Relaxed structures from a DFT study of the reaction O-H* + Ti(OiPr)4 → O-Ti(OiPr)3* + iPrOH (first ligand exchange) on amorphous Ta2O5 with 4.7 OH per nm²

They can include metastable forms and reference structures, such as a clean host or a free molecule. Learned potentials proposed many of the starting structures, and made any amorphous part.

A slab (C9H32O69Ta24Ti), relaxed in r2SCAN+rVV10 with the first 49 atoms held:
135
Lattice="11.1278 0 0 -0.443 11.4116 0 0 0 30" pbc="T T F"
H 3.724 9.519 6
H 2.882 7.387 6.176
O 2.842 9.295 6.318
O 2.924 6.495 6.567
H 0.595 9.244 6.573
H 1.854 0.684 7.546
O 0.745 9.534 7.479
H 6.773 5.905 7.679
O 9.882 7.999 7.74
O 7.698 6.181 7.752
O 4.599 10.291 7.785
O 2.536 0.328 8.125
O 4.84 5.154 8.054
Ta 2.679 9.712 8.248
Ta 3.183 6.081 8.387
O 7.596 0.341 8.471
O 9.711 10.951 8.577
H 5.228 4.593 8.747
O 1.61 5.16 8.701
O 10.525 2.332 8.774
O 10.202 5.142 8.752
Ta 9.133 6.652 8.841
O 3.209 7.957 8.753
Ta 5.841 0.005 9.033
O 1.934 2.64 8.963
Ta 10.502 9.309 9.037
O 4.866 1.625 9.154
Ta 9.224 1.087 9.33
Ta 0.371 3.85 9.551
O 7.918 2.576 9.663
O 1.227 9.525 9.707
Ta 3.028 1.444 9.814
O 8.508 8.423 9.819
O 3.427 10.754 9.916
O -0.254 7.551 10.129
O 3.652 5.793 10.381
O 8.093 5.995 10.474
O 5.946 4.169 10.618
O 5.814 10.594 10.649
Ta 7.89 4.029 10.814
O 9.86 3.814 10.904
O 9.649 0.663 11.041
O 5.704 8.032 10.97
O 10.435 9.963 11.014
O 1.763 1.004 11.234
O 3.557 2.826 11.165
O 1.224 3.877 11.188
Ta 7.494 7.897 11.373
O 2.809 8.551 11.393
Ta 4.333 4.623 11.563
Ta 0.797 8.421 11.559
Ta 4.371 9.519 11.567
Ta -0.233 11.405 12.232
O 1.26 6.778 12.449
O -0.039 2.033 12.53
O 7.71 9.387 12.469
O 3.772 11.148 12.523
O 8.002 3.507 12.585
Ta 1.949 2.715 12.703
O 10.221 8.069 12.718
O 0.988 9.991 12.717
O 5.354 5.565 12.889
Ta 10.037 3.577 12.976
O 2.921 4.58 12.962
O 9.97 5.414 12.976
O 7.692 6.802 12.993
O 4.881 8.961 13.325
O 3.579 2.242 13.64
O 9.664 11.123 13.694
O 1.59 0.883 13.782
O 0.789 3.909 13.848
Ta 3.434 0.359 14.069
Ta 1.743 5.817 14.055
Ta 9.639 6.988 14.079
Ta 8.162 10.151 14.19
O 6.616 11.214 14.204
Ta 6.5 5.935 14.345
O 3.086 7.105 14.326
O 9.393 3.077 14.721
O 0.138 6.626 14.927
O 8.642 8.444 14.921
O 2.777 9.99 14.93
Ta 4.027 8.616 15.012
O 8.317 5.593 15.134
O 6.237 4.231 15.173
O 5.741 7.215 15.396
O 4.709 0.701 15.486
Ta 7.944 3.619 15.791
O 2.336 5.227 15.854
Ta 6.424 0.15 16.08
O 7.279 1.903 16.116
O 5.301 9.615 16.146
O 7.893 10.596 16.187
H 1.839 4.551 16.325
H 3.279 6.879 16.755
O 3.645 7.779 16.841
H 7.863 9.807 16.794
H 4.514 4.211 17.076
H 9.741 7.262 17.254
Ti 5.653 8.044 17.53
O 8.466 4.01 17.566
O 7.426 8.518 17.712
H 2.7 9.966 17.9
O 6.304 0.099 17.971
C 4.757 4.117 18.133
H 5.76 3.692 18.232
O 5.565 6.386 18.213
H 8.386 3.37 18.279
H 8.734 6.269 18.317
C 9.343 7.171 18.264
H 9.126 9.291 18.512
H 5.607 10.711 18.481
H 4.053 3.419 18.591
C 8.516 8.385 18.632
H 3.663 5.855 18.737
C 4.686 5.462 18.833
O 5.009 9.083 18.901
H 10.186 7.067 18.952
C 2.863 10.178 18.956
H 3.322 11.166 19.049
H 3.279 8.139 19.475
H 1.894 10.197 19.459
C 3.757 9.121 19.584
C 7.996 8.329 20.057
H 7.389 7.432 20.199
C 5.044 5.372 20.307
H 7.381 9.2 20.281
H 6.06 4.988 20.419
H 4.359 4.7 20.826
H 4.992 6.356 20.776
H 8.833 8.298 20.758
C 4.031 9.396 21.052
H 4.504 10.374 21.166
H 4.698 8.642 21.471
H 3.099 9.394 21.622

A slab (C9H32O69Ta24Ti), relaxed in r2SCAN+rVV10 with the first 49 atoms held:
135
Lattice="11.1278 0 0 -0.443 11.4116 0 0 0 30" pbc="T T F"
H 3.724 9.519 6
H 2.882 7.387 6.176
O 2.842 9.295 6.318
O 2.924 6.495 6.567
H 0.595 9.244 6.573
H 1.854 0.684 7.546
O 0.745 9.534 7.479
H 6.773 5.905 7.679
O 9.882 7.999 7.74
O 7.698 6.181 7.752
O 4.599 10.292 7.785
O 2.536 0.328 8.125
O 4.84 5.154 8.054
Ta 2.679 9.712 8.248
Ta 3.183 6.081 8.387
O 7.596 0.341 8.471
O 9.711 10.951 8.577
H 5.228 4.592 8.747
O 1.61 5.16 8.701
O 10.525 2.332 8.774
O 10.202 5.142 8.752
Ta 9.133 6.652 8.841
O 3.209 7.957 8.753
Ta 5.841 0.005 9.033
O 1.934 2.64 8.963
Ta 10.502 9.309 9.037
O 4.866 1.625 9.154
Ta 9.224 1.087 9.33
Ta 0.372 3.85 9.551
O 7.918 2.576 9.663
O 1.227 9.526 9.707
Ta 3.028 1.444 9.814
O 8.508 8.423 9.819
O 3.427 10.754 9.916
O -0.254 7.551 10.128
O 3.652 5.792 10.381
O 8.093 5.994 10.474
O 5.946 4.169 10.618
O 5.814 10.594 10.649
Ta 7.89 4.029 10.814
O 9.86 3.814 10.904
O 9.649 0.663 11.041
O 5.704 8.032 10.97
O 10.435 9.963 11.014
O 1.763 1.004 11.234
O 3.557 2.826 11.165
O 1.224 3.877 11.188
Ta 7.494 7.897 11.373
O 2.809 8.551 11.393
Ta 0.807 8.424 11.547
Ta 4.328 4.611 11.554
Ta 4.376 9.513 11.607
Ta -0.204 11.402 12.215
O 1.211 6.77 12.418
O 7.699 9.415 12.461
O 3.76 11.205 12.512
O -0.04 2.029 12.563
O 8.009 3.509 12.585
Ta 1.953 2.717 12.715
O 10.18 8.102 12.694
O 0.99 9.979 12.729
O 5.376 5.482 12.909
Ta 10.041 3.593 12.968
O 2.92 4.595 12.957
O 9.964 5.431 12.981
O 7.679 6.824 12.996
O 4.822 9.007 13.341
O 3.571 2.284 13.684
O 9.711 11.112 13.701
O 1.628 0.87 13.769
O 0.791 3.923 13.838
Ta 1.754 5.838 14.028
Ta 3.479 0.374 14.085
Ta 9.645 7.017 14.066
O 3.094 7.14 14.2
Ta 8.202 10.155 14.151
O 6.719 11.309 14.247
Ta 6.482 5.95 14.347
O 9.397 3.163 14.74
O 0.14 6.682 14.908
O 8.651 8.484 14.961
O 2.894 10.066 15.021
O 8.343 5.685 15.132
Ta 4 8.53 15.137
O 5.672 7.267 15.274
O 4.847 0.783 15.449
O 6.289 4.338 15.362
H 0.493 2.202 15.721
O 2.263 5.314 15.848
Ta 8.055 3.787 15.895
Ta 6.546 0.354 16.069
O 5.416 9.689 16.131
O 8.001 10.735 16.177
O 7.374 2.038 16.254
H 2.833 2.623 16.394
H 1.671 4.746 16.374
H 6.104 9.087 16.441
H 2.424 0.92 16.733
H 2.981 6.85 16.707
O 3.322 7.769 16.748
C 0.731 2.242 16.788
H 8.383 10.26 16.92
C 2.206 1.961 16.994
H 0.031 0.254 17.133
O 0.454 3.59 17.201
H 0.639 7.548 17.174
H 9.916 1.478 17.381
H 9.351 8.061 17.392
C 10.976 1.256 17.528
O 8.722 4.228 17.565
O 6.352 0.139 17.97
H 2.476 2.088 18.046
H 10.339 9.418 17.981
C 0.161 7.502 18.158
C 10.049 8.381 18.168
Ti 10.435 4.453 18.304
O 10.887 6.153 18.359
H 5.502 10.788 18.385
H 0.067 1.262 18.599
H 9.554 8.326 19.141
H 1.52 8.903 19.052
H 2.026 7.224 19.201
C 1.162 7.887 19.229
O 10.447 3.719 19.933
H 0.7 7.84 20.219
H 1.494 5.075 20.748
H 1.786 3.326 20.772
C 10.893 3.903 21.267
C 1.265 4.143 21.272
H 10.321 5.972 21.378
H 10.672 2.966 21.795
H 9.047 4.842 21.871
C 10.118 5.039 21.91
H 1.64 4.221 22.294
H 10.413 5.163 22.953

A slab (C9H32O69Ta24Ti), relaxed in r2SCAN+rVV10 with the first 49 atoms held:
135
Lattice="11.1278 0 0 -0.443 11.4116 0 0 0 30" pbc="T T F"
H 3.724 9.519 6
H 2.882 7.387 6.176
O 2.842 9.295 6.318
O 2.924 6.495 6.567
H 0.595 9.244 6.573
H 1.854 0.684 7.546
O 0.745 9.534 7.479
H 6.773 5.905 7.679
O 9.882 7.999 7.74
O 7.698 6.181 7.752
O 4.599 10.292 7.785
O 2.536 0.328 8.125
O 4.84 5.154 8.054
Ta 2.679 9.712 8.248
Ta 3.183 6.081 8.387
O 7.596 0.341 8.471
O 9.711 10.951 8.577
H 5.228 4.592 8.747
O 1.61 5.16 8.701
O 10.525 2.332 8.774
O 10.202 5.142 8.752
Ta 9.133 6.652 8.841
O 3.209 7.957 8.753
Ta 5.841 0.005 9.033
O 1.934 2.64 8.963
Ta 10.502 9.309 9.037
O 4.866 1.625 9.154
Ta 9.224 1.087 9.33
Ta 0.372 3.85 9.551
O 7.918 2.576 9.663
O 1.227 9.526 9.707
Ta 3.028 1.444 9.814
O 8.508 8.423 9.819
O 3.427 10.754 9.916
O -0.254 7.551 10.128
O 3.652 5.792 10.381
O 8.093 5.994 10.474
O 5.946 4.169 10.618
O 5.814 10.594 10.649
Ta 7.89 4.029 10.814
O 9.86 3.814 10.904
O 9.649 0.663 11.041
O 5.704 8.032 10.97
O 10.435 9.963 11.014
O 1.763 1.004 11.234
O 3.557 2.826 11.165
O 1.224 3.877 11.188
Ta 7.494 7.897 11.373
O 2.809 8.551 11.393
Ta 4.32 4.609 11.553
Ta 0.805 8.413 11.559
Ta 4.37 9.527 11.585
Ta -0.211 11.398 12.221
O 1.23 6.776 12.439
O 7.704 9.398 12.475
O 3.767 11.198 12.503
O -0.042 2.025 12.559
O 8.006 3.507 12.587
Ta 1.955 2.712 12.712
O 10.194 8.087 12.724
O 0.988 9.977 12.726
O 2.91 4.598 12.945
O 5.374 5.503 12.882
Ta 10.031 3.58 12.976
O 9.965 5.419 13.012
O 7.691 6.816 13.004
O 4.879 9.035 13.332
O 3.577 2.284 13.657
O 9.693 11.102 13.693
O 1.629 0.871 13.772
O 0.786 3.908 13.846
Ta 3.48 0.377 14.078
Ta 1.699 5.785 14.052
Ta 9.638 7.014 14.097
O 3.004 7.203 14.218
Ta 8.189 10.152 14.176
Ta 6.484 5.926 14.324
O 6.7 11.299 14.25
O 9.398 3.147 14.749
O 0.13 6.654 14.945
Ta 4.019 8.522 15.033
O 8.652 8.48 14.984
O 2.888 10.054 14.955
O 8.327 5.67 15.174
O 6.283 4.265 15.265
O 5.608 7.192 15.253
O 4.825 0.803 15.45
O 2.372 5.25 15.767
Ta 8.022 3.754 15.873
Ta 6.517 0.32 16.078
O 5.432 9.708 16.095
O 8.029 10.759 16.185
O 7.378 2.024 16.257
H 2.833 5.856 16.361
H 1.128 10.116 16.743
O 3.426 7.919 16.801
H 1.247 1.136 16.884
H 8.306 10.158 16.882
H 5.58 9.31 16.971
H 2.971 0.76 17.115
C 1.973 0.654 17.544
O 8.545 4.221 17.637
H 7.147 7.793 17.615
C 1.183 10.6 17.727
H 10.199 10.937 17.93
O 6.317 0.122 17.957
H 5.877 6.632 18.017
H 0.567 7.099 17.963
H 1.23 5.471 18.104
H 8.56 3.582 18.354
C 6.67 7.252 18.441
H 1.968 1.172 18.506
Ti 3.332 8.557 18.477
H 10.732 9.351 18.532
O 2.228 9.961 18.46
C -0.134 10.409 18.462
H 5.594 10.765 18.486
C 0.696 6.255 18.645
H 10.832 5.877 18.904
H 7.42 6.593 18.882
O 5.096 9.041 18.896
H 7.665 9.705 19.258
O 2.703 7.253 19.534
C 6.12 8.215 19.48
H -0.065 10.819 19.472
C 1.457 6.664 19.895
C 7.198 9.117 20.053
H 2.313 4.732 20.285
H 5.659 7.641 20.294
H 0.883 7.427 20.44
H 7.974 8.522 20.539
C 1.732 5.489 20.815
H 6.779 9.81 20.784
H 0.795 5.039 21.147
H 2.295 5.81 21.692

A slab (C9H32O69Ta24Ti), relaxed in r2SCAN+rVV10 with the first 49 atoms held:
135
Lattice="11.1278 0 0 -0.443 11.4116 0 0 0 30" pbc="T T F"
H 3.724 9.519 6
H 2.882 7.387 6.176
O 2.842 9.295 6.318
O 2.924 6.495 6.567
H 0.595 9.244 6.573
H 1.854 0.684 7.546
O 0.745 9.534 7.479
H 6.773 5.905 7.679
O 9.882 7.999 7.74
O 7.698 6.181 7.752
O 4.599 10.291 7.785
O 2.536 0.328 8.125
O 4.84 5.154 8.054
Ta 2.679 9.712 8.248
Ta 3.183 6.081 8.387
O 7.596 0.341 8.471
O 9.711 10.951 8.577
H 5.228 4.593 8.747
O 1.61 5.16 8.701
O 10.525 2.332 8.774
O 10.202 5.142 8.752
Ta 9.133 6.652 8.841
O 3.209 7.957 8.753
Ta 5.841 0.005 9.033
O 1.934 2.64 8.963
Ta 10.502 9.309 9.037
O 4.866 1.625 9.154
Ta 9.224 1.087 9.33
Ta 0.371 3.85 9.551
O 7.918 2.576 9.663
O 1.227 9.525 9.707
Ta 3.028 1.444 9.814
O 8.508 8.423 9.819
O 3.427 10.754 9.916
O -0.254 7.551 10.129
O 3.652 5.793 10.381
O 8.093 5.995 10.474
O 5.946 4.169 10.618
O 5.814 10.594 10.649
Ta 7.89 4.029 10.814
O 9.86 3.814 10.904
O 9.649 0.663 11.041
O 5.704 8.032 10.97
O 10.435 9.963 11.014
O 1.763 1.004 11.234
O 3.557 2.826 11.165
O 1.224 3.877 11.188
Ta 7.494 7.897 11.373
O 2.809 8.551 11.393
Ta 0.807 8.428 11.546
Ta 4.331 4.615 11.552
Ta 4.378 9.512 11.608
Ta -0.196 11.405 12.211
O 1.209 6.762 12.414
O 7.701 9.414 12.463
O 3.782 11.208 12.516
O -0.037 2.027 12.575
O 7.999 3.482 12.563
Ta 1.951 2.725 12.722
O 10.191 8.095 12.717
O 0.994 9.979 12.724
O 5.367 5.546 12.87
Ta 10.017 3.578 12.98
O 2.918 4.602 12.958
O 9.924 5.418 13.033
O 7.692 6.829 13.01
O 4.831 8.988 13.337
O 3.582 2.302 13.685
O 9.721 11.109 13.693
O 1.652 0.87 13.768
O 0.78 3.927 13.843
Ta 1.744 5.844 14.019
Ta 3.503 0.395 14.084
Ta 9.642 7.025 14.096
Ta 8.21 10.168 14.147
O 3.074 7.148 14.227
O 6.735 11.344 14.243
Ta 6.488 5.934 14.327
O 9.304 3.152 14.714
O 0.145 6.679 14.916
O 8.652 8.507 14.98
O 2.938 10.084 15.005
O 6.349 4.227 15.141
Ta 4.016 8.532 15.139
O 8.318 5.726 15.229
O 5.634 7.194 15.312
O 4.858 0.814 15.479
O 2.279 5.293 15.853
Ta 8.071 3.818 15.966
Ta 6.572 0.377 16.06
O 5.465 9.687 16.092
O 8.045 10.784 16.159
O 7.406 2.043 16.336
H 1.675 4.725 16.341
H 6.149 9.096 16.432
H 2.893 6.958 16.755
O 3.293 7.849 16.767
H 8.442 10.301 16.887
H 5.117 3.676 17.105
O 9.37 4.165 17.379
H 4.931 6.115 17.5
O 6.901 4.377 17.808
H 9.25 7.404 17.839
H 6.812 7.536 17.936
O 6.391 0.083 17.971
C 5.485 4.103 18.042
C 4.791 5.414 18.32
H 7.447 9.159 18.311
H 5.466 10.734 18.302
H 3.719 5.244 18.432
C 7.393 8.121 18.652
C 8.786 7.539 18.826
H 10.604 2.029 18.931
Ti 8.449 4.576 18.862
H 5.881 2.18 18.951
H 8.171 1.598 19.095
C 5.347 3.105 19.17
H 5.169 5.861 19.244
H 9.831 9.385 19.206
H 4.292 2.859 19.305
O 8.671 6.26 19.451
H 6.868 8.119 19.61
H 10.306 0.468 19.709
C 9.681 8.414 19.684
C 10.192 1.549 19.82
H 10.657 7.949 19.819
C 8.727 1.901 19.992
O 8.602 3.329 20.139
H 5.719 3.526 20.108
H 10.763 1.868 20.694
H 9.228 8.572 20.665
H 8.141 0.159 21.102
C 8.099 1.245 21.205
H 7.055 1.541 21.304
H 8.634 1.534 22.111
